Relaxed point defects in Cd2AgAlTe4 (I-42m)

Each is one defect in a periodic cell, named by the atoms that it adds and removes. Nearby atoms may have rearranged, and its site needn't be the most stable one. Unless it was free, the lattice is the bulk crystal's, which may come from another functional.

Ag in place of one Cd atom (Ag13Al12Cd23Te48, charge -1), relaxed in r2SCAN:
96
Lattice="-9.7067 -9.7067 -6.2937 9.7067 -9.7067 -6.2937 6.4711 -6.4711 12.5875" pbc="T T T"
Te -1.659 -17.692 -11.087
Ag -0.008 -16.17 -9.442
Te 1.503 -17.836 -7.791
Te -1.514 -14.512 -7.788
Te 4.915 -14.484 -7.763
Al 0.042 -19.4 -6.312
Ag -3.214 -16.159 -6.309
Ag 3.221 -16.212 -6.306
Al -0.039 -12.961 -6.311
Al -6.467 -12.931 -6.283
Al 6.462 -12.943 -6.298
Ag -3.246 -9.7 -6.29
Ag 3.229 -9.721 -6.302
Ag 9.678 -9.693 -6.282
Te 4.933 -17.875 -4.808
Te 1.541 -14.481 -4.821
Te 8.014 -14.486 -4.82
Te -8.015 -11.391 -4.82
Te -1.545 -11.39 -4.809
Te 4.926 -11.404 -4.812
Te -4.939 -8.016 -4.815
Te 1.55 -8.014 -4.813
Cd 0.01 -16.182 -3.161
Cd 3.23 -12.953 -3.164
Cd 9.705 -12.928 -3.151
Cd 6.509 -9.676 -3.187
Cd 3.246 -19.43 -3.137
Cd 6.471 -16.176 -3.146
Cd -3.238 -12.939 -3.146
Cd -6.515 -9.667 -3.103
Cd -0.002 -9.708 -3.146
Cd -3.256 -6.471 -3.147
Cd 3.253 -6.469 -3.145
Te 4.772 -21.115 -1.466
Te 1.696 -17.723 -1.479
Te 8.165 -17.714 -1.484
Te -1.687 -14.641 -1.481
Te 4.775 -14.635 -1.479
Te 1.698 -11.251 -1.482
Te -4.778 -11.246 -1.48
Te 8.168 -11.241 -1.476
Te -1.697 -8.164 -1.474
Te 4.792 -8.168 -1.475
Te 1.701 -4.773 -1.474
Ag 0.014 -19.421 0.01
Ag 6.5 -19.434 0.002
Al -3.228 -16.18 0.003
Al 3.244 -16.188 0.004
Al 9.711 -16.182 0
Ag -6.467 -12.944 -0.002
Ag 0.011 -12.948 -0.005
Ag 6.48 -12.938 -0.015
Al -3.236 -9.715 0.007
Al 3.248 -9.707 -0.009
Ag 0.004 -6.47 -0.007
Te 1.707 -21.109 1.479
Te 8.131 -21.14 1.496
Te -1.685 -17.722 1.482
Te 4.783 -17.734 1.471
Te 11.249 -17.725 1.481
Te 1.7 -14.638 1.479
Te 8.16 -14.637 1.472
Te -1.687 -11.263 1.48
Te 11.253 -11.261 1.489
Te 4.791 -11.248 1.475
Te 1.698 -8.166 1.47
Te 8.17 -8.172 1.471
Te 4.778 -4.785 1.481
Cd 9.665 -19.453 3.112
Cd 6.472 -16.194 3.144
Cd 12.934 -16.181 3.148
Cd 3.243 -12.936 3.143
Cd 9.712 -12.95 3.149
Cd 0.004 -9.707 3.144
Cd 6.492 -9.702 3.137
Cd 3.239 -6.471 3.148
Cd 3.273 -19.444 3.188
Cd 0 -16.168 3.161
Cd -3.235 -12.949 3.166
Te 1.541 -17.871 4.811
Te 8.007 -17.882 4.817
Te -1.535 -14.485 4.824
Te 4.929 -14.488 4.813
Te 11.389 -14.49 4.815
Te 1.551 -11.404 4.804
Te 8.018 -11.402 4.82
Te 4.94 -8.016 4.814
Te 1.542 -4.928 4.812
Al 12.96 -12.987 6.319
Al -0.018 -12.907 6.317
Al 6.473 -12.947 6.293
Ag 3.238 -9.706 6.286
Te 4.927 -11.403 7.77
Te 4.931 -4.933 7.772
Cd 6.471 -9.707 9.444
Te 4.778 -8.169 11.106
